Relaxed crystal structures

LaRu2Si (Cmcm), relaxed in r2SCAN+rVV10:
{"group": "Cmcm", "cell": {"a": 4.344, "b": 16.254, "c": 4.27}, "sites": [["La", "4c", 0, 0.1051, 0.25], ["Si", "4c", 0, 0.3167, 0.25], ["Ru", "4c", 0, 0.4699, 0.25], ["Ru", "4c", 0, 0.7498, 0.25]]}

LaRu2Si (Cmcm), relaxed in vdW-DF-cx:
{"group": "Cmcm", "cell": {"a": 4.305, "b": 16.245, "c": 4.266}, "sites": [["La", "4c", 0, 0.1053, 0.25], ["Si", "4c", 0, 0.3177, 0.25], ["Ru", "4c", 0, 0.4698, 0.25], ["Ru", "4c", 0, 0.7494, 0.25]]}

LaRu2 (Fd-3m), relaxed in r2SCAN+rVV10:
{"group": "Fd-3m", "origin": 2, "cell": {"a": 7.651}, "sites": [["La", "8b", 0.375, 0.375, 0.375], ["Ru", "16c", 0, 0, 0]]}

LaOs2Si (Cmcm), relaxed in r2SCAN+rVV10:
{"group": "Cmcm", "cell": {"a": 4.33, "b": 16.726, "c": 4.247}, "sites": [["La", "4c", 0, 0.1051, 0.25], ["Si", "4c", 0, 0.3173, 0.25], ["Os", "4c", 0, 0.4682, 0.25], ["Os", "4c", 0, 0.7502, 0.25]]}

NdRu2Si (Cmcm), relaxed in r2SCAN+rVV10:
{"group": "Cmcm", "cell": {"a": 4.285, "b": 16.168, "c": 4.243}, "sites": [["Nd", "4c", 0, 0.1053, 0.25], ["Si", "4c", 0, 0.3177, 0.25], ["Ru", "4c", 0, 0.47, 0.25], ["Ru", "4c", 0, 0.7496, 0.25]]}

BaRu2Si (Cmcm), relaxed in r2SCAN+rVV10:
{"group": "Cmcm", "cell": {"a": 4.547, "b": 16.693, "c": 4.228}, "sites": [["Ba", "4c", 0, 0.1015, 0.25], ["Si", "4c", 0, 0.3144, 0.25], ["Ru", "4c", 0, 0.4692, 0.25], ["Ru", "4c", 0, 0.7508, 0.25]]}

ThRu2Si (Cmcm), relaxed in r2SCAN+rVV10:
{"group": "Cmcm", "cell": {"a": 4.223, "b": 16.639, "c": 4.199}, "sites": [["Th", "4c", 0, 0.1062, 0.25], ["Si", "4c", 0, 0.3183, 0.25], ["Ru", "4c", 0, 0.4644, 0.25], ["Ru", "4c", 0, 0.7503, 0.25]]}

ThOs2Si (Cmcm), relaxed in r2SCAN+rVV10:
{"group": "Cmcm", "cell": {"a": 4.282, "b": 16.765, "c": 4.217}, "sites": [["Th", "4c", 0, 0.1079, 0.25], ["Si", "4c", 0, 0.3193, 0.25], ["Os", "4c", 0, 0.4669, 0.25], ["Os", "4c", 0, 0.7509, 0.25]]}

ThCo2Si (Cmcm), relaxed in vdW-DF-cx:
{"group": "Cmcm", "cell": {"a": 3.905, "b": 17.073, "c": 3.82}, "sites": [["Th", "4c", 0, 0.1003, 0.25], ["Si", "4c", 0, 0.3205, 0.25], ["Co", "4c", 0, 0.4593, 0.25], ["Co", "4c", 0, 0.7515, 0.25]]}

ThFe2Si (Cmcm), relaxed in r2SCAN+rVV10:
{"group": "Cmcm", "cell": {"a": 4.084, "b": 16.694, "c": 4.038}, "sites": [["Th", "4c", 0, 0.105, 0.25], ["Si", "4c", 0, 0.3181, 0.25], ["Fe", "4c", 0, 0.4658, 0.25], ["Fe", "4c", 0, 0.7527, 0.25]]}

Mo2ReSi (P42/mmc), relaxed in vdW-DF-cx:
{"group": "P4_2/mmc", "cell": {"a": 4.831, "c": 4.906}, "sites": [["Mo", "4k", 0.2499, 0.5, 0.5], ["Re", "2e", 0, 0, 0.25], ["Si", "2c", 0, 0.5, 0]]}

VMo2Si (P42/mmc), relaxed in vdW-DF-cx:
{"group": "P4_2/mmc", "cell": {"a": 4.848, "c": 4.729}, "sites": [["Mo", "4k", 0.2488, 0.5, 0.5], ["V", "2e", 0, 0, 0.25], ["Si", "2c", 0, 0.5, 0]]}

WMo2Si (P42/mmc), relaxed in vdW-DF-cx:
{"group": "P4_2/mmc", "cell": {"a": 4.865, "c": 4.924}, "sites": [["Mo", "4k", 0.2503, 0.5, 0.5], ["W", "2e", 0, 0, 0.25], ["Si", "2c", 0, 0.5, 0]]}

Mo2TcSi (P42/mmc), relaxed in r2SCAN+rVV10:
{"group": "P4_2/mmc", "cell": {"a": 4.836, "c": 4.865}, "sites": [["Mo", "4k", 0.2501, 0.5, 0.5], ["Tc", "2e", 0, 0, 0.25], ["Si", "2c", 0, 0.5, 0]]}

LaRu2Si (I41/amd), relaxed in r2SCAN+rVV10:
{"group": "I4_1/amd", "origin": 2, "cell": {"a": 4.298, "c": 32.597}, "sites": [["La", "8e", 0, 0.25, 0.5525], ["Si", "8e", 0, 0.25, 0.0917], ["Ru", "8e", 0, 0.25, 0.015], ["Ru", "4a", 0, 0.75, 0.125], ["Ru", "4b", 0, 0.25, 0.375]]}

LaRu2Si (Pnma), relaxed in r2SCAN+rVV10:
{"group": "Pnma", "cell": {"a": 7.342, "b": 6.611, "c": 5.77}, "sites": [["La", "4c", 0.0328, 0.25, 0.6457], ["Ru", "8d", 0.178, 0.0428, 0.1065], ["Si", "4c", 0.3954, 0.25, 0.35]]}
